Relaxed structures: I-42d ZnSiAs2(100) on Fd-3m Si(100)

1 cell of ZnSiAs2(100) on 4 of Si(100), with [010] along [001]; the film is strained by −0.4% and −2.9% in the plane and +1.6% along its normal. The learned potential PET-MAD placed the film on the substrate, for up to three pairs of terminations. DFT then relaxed up to 6 Å on each side of the interface, with the rest of the substrate held and the rest of the film rigid, and the same atoms of each slab alone.

The interface (32 As, 8 H, 84 Si and 16 Zn atoms), relaxed in r2SCAN+rVV10:
140
Lattice="3.8403 3.8403 0 -7.6806 7.6806 0 0 0 60.48" pbc="T T F"
H -1.918 5.5 6.928
H 1.923 5.5 6.928
H -5.758 9.34 6.928
H -1.918 9.34 6.928
H -1.926 3.691 8.077
H 1.915 3.691 8.077
H -5.766 7.531 8.077
H -1.926 7.531 8.077
Si -1.92 2.223 8.301
Si 1.92 2.223 8.301
Si -5.761 6.063 8.301
Si -1.92 6.063 8.301
Si -0.001 1.896 9.592
Si -3.842 5.736 9.592
Si -0.001 5.736 9.592
Si -3.842 9.576 9.592
Si 0 3.818 10.949
Si -3.84 7.658 10.949
Si 0 7.658 10.949
Si -3.84 11.498 10.949
Si -1.921 3.842 12.305
Si 1.92 3.842 12.305
Si -5.761 7.683 12.305
Si -1.921 7.683 12.305
Si -1.92 1.92 13.659
Si 1.92 1.92 13.659
Si -5.76 5.76 13.659
Si -1.92 5.76 13.659
Si 0 1.92 15.017
Si -3.84 5.76 15.017
Si 0 5.76 15.017
Si -3.84 9.601 15.017
Si 0 0 16.375
Si -3.84 3.84 16.375
Si 0 3.84 16.375
Si -3.84 7.681 16.375
Si -1.92 3.84 17.733
Si 1.92 3.84 17.733
Si -5.76 7.681 17.733
Si -1.92 7.681 17.733
Si -1.92 1.92 19.09
Si 1.92 1.92 19.09
Si -5.76 5.76 19.09
Si -1.92 5.76 19.09
Si 0 1.92 20.448
Si -3.84 5.76 20.448
Si 0 5.76 20.448
Si -3.84 9.601 20.448
Si 0 0 21.806
Si -3.84 3.84 21.806
Si 0 3.84 21.806
Si -3.84 7.681 21.806
Si -1.92 3.84 23.164
Si 1.92 3.84 23.164
Si -5.76 7.681 23.164
Si -1.92 7.681 23.164
Si -1.92 1.92 24.521
Si 1.92 1.92 24.521
Si -5.76 5.76 24.521
Si -1.92 5.76 24.521
Si -0.013 1.928 25.89
Si -3.83 5.749 25.885
Si -0.007 5.752 25.882
Si -3.833 9.607 25.867
Si -3.795 3.823 27.246
Si 3.785 3.834 27.227
Si -3.796 7.688 27.215
Si -0.046 3.847 27.264
Si -5.758 7.751 28.487
Si 1.859 3.853 28.627
Si -1.865 7.62 28.594
Si -1.932 3.744 28.701
Si -5.776 5.818 29.759
Si 1.711 1.901 29.941
Si -1.748 5.717 29.99
Si 1.902 5.663 30.141
As -3.88 10 31.076
As -3.849 6.011 31.195
Zn 0.042 1.076 31.737
Zn -0.037 5.628 31.764
Si -3.829 8.15 32.487
Si -3.87 4.065 32.57
As 1.887 4.605 33.451
As -1.796 4.522 33.603
As -5.907 8.393 33.585
As -1.96 8.312 33.857
Si 1.893 2.679 34.933
Si -1.834 2.608 34.964
Zn -5.863 6.51 35.116
Zn -1.909 6.325 35.191
As 0.03 2.594 36.354
As -3.888 6.432 36.539
As 0.131 6.477 36.45
As -3.982 10.249 36.462
Zn -0.025 0.68 37.863
Si -3.853 4.514 37.871
Zn -0.01 4.514 37.865
Si -3.863 8.355 37.87
As -1.938 8.357 39.208
As -1.974 4.468 39.287
As -5.743 8.403 39.286
As 1.903 4.515 39.364
Si -1.943 2.595 40.71
Si 1.907 2.594 40.711
Zn -5.77 6.434 40.705
Zn -1.945 6.44 40.703
As -0.018 2.597 42.048
As 0.017 6.483 42.126
As -3.894 10.229 42.127
As -3.858 6.435 42.204
Zn -0.025 0.68 43.542
Zn -0.01 4.514 43.544
Si -3.863 8.355 43.549
Si -3.853 4.514 43.55
As -1.938 8.357 44.887
As -1.974 4.468 44.966
As 1.903 4.515 45.043
As -5.743 8.403 44.965
Si -1.943 2.595 46.389
Si 1.907 2.594 46.39
Zn -5.77 6.434 46.384
Zn -1.945 6.44 46.382
As -0.018 2.597 47.727
As 0.017 6.483 47.804
As -3.894 10.229 47.806
As -3.858 6.435 47.883
Zn 0.084 0.694 49.134
Si -3.904 4.534 49.245
Zn -0.097 4.523 49.229
Si -3.869 8.313 49.274
As 1.985 4.62 50.46
As -2.072 4.423 50.689
As -1.962 8.394 50.695
As -5.747 8.48 50.7
Zn -3.025 10.434 51.773
Si 2.214 2.828 51.916
Zn -1.326 6.327 51.897
Si -1.754 2.499 52.049
As 0.284 3.119 53.403
As 0.318 5.687 53.559

The strained slab of I-42d ZnSiAs2(100) alone (32 As, 16 Si and 16 Zn atoms), relaxed in r2SCAN+rVV10:
64
Lattice="3.8403 3.8403 0 -7.6806 7.6806 0 0 0 36" pbc="T T F"
As -3.089 9.905 6.584
As -4.39 6.113 6.757
Si -3.758 8.154 8.109
Si -4.071 4.171 8.224
Zn -7.603 7.7 8.23
Zn -0.181 5.578 8.344
As -2.051 4.474 9.437
As 1.86 4.523 9.407
As -5.697 8.459 9.433
As -2.031 8.22 9.684
Si -1.861 2.59 10.83
Si 1.869 2.624 10.86
Zn -5.818 6.474 10.875
Zn -1.959 6.289 11.053
As -0.011 2.574 12.233
As 0.098 6.432 12.307
As -3.936 10.237 12.306
As -3.92 6.396 12.414
Zn -0.041 0.65 13.729
Si -3.869 4.484 13.737
Zn -0.026 4.484 13.731
Si -3.879 8.326 13.736
As -1.954 8.328 15.074
As -1.99 4.438 15.153
As 1.887 4.485 15.23
As -5.759 8.373 15.152
Si -1.959 2.565 16.575
Si 1.891 2.564 16.576
Zn -5.786 6.404 16.57
Zn -1.961 6.411 16.568
As -0.034 2.567 17.913
As 0.001 6.453 17.991
As -3.91 10.199 17.992
As -3.874 6.405 18.069
Zn -0.041 0.65 19.408
Si -3.869 4.484 19.416
Zn -0.026 4.484 19.41
Si -3.879 8.326 19.415
As -1.99 4.438 20.832
As -1.954 8.328 20.753
As -5.759 8.373 20.831
As 1.887 4.485 20.909
Zn -5.786 6.404 22.249
Zn -1.961 6.411 22.247
Si -1.959 2.565 22.254
Si 1.891 2.564 22.255
As -0.034 2.567 23.592
As -3.874 6.405 23.748
As 0.001 6.453 23.67
As -3.91 10.199 23.671
Zn 0.068 0.664 25
Si -3.92 4.504 25.11
Zn -0.113 4.493 25.095
Si -3.885 8.283 25.14
As 1.969 4.59 26.325
As -2.088 4.393 26.554
As -1.978 8.364 26.56
As -5.763 8.45 26.565
Zn -3.041 10.405 27.639
Si 2.198 2.798 27.782
Zn -1.342 6.297 27.763
Si -1.77 2.469 27.915
As 0.268 3.089 29.268
As 0.302 5.657 29.424
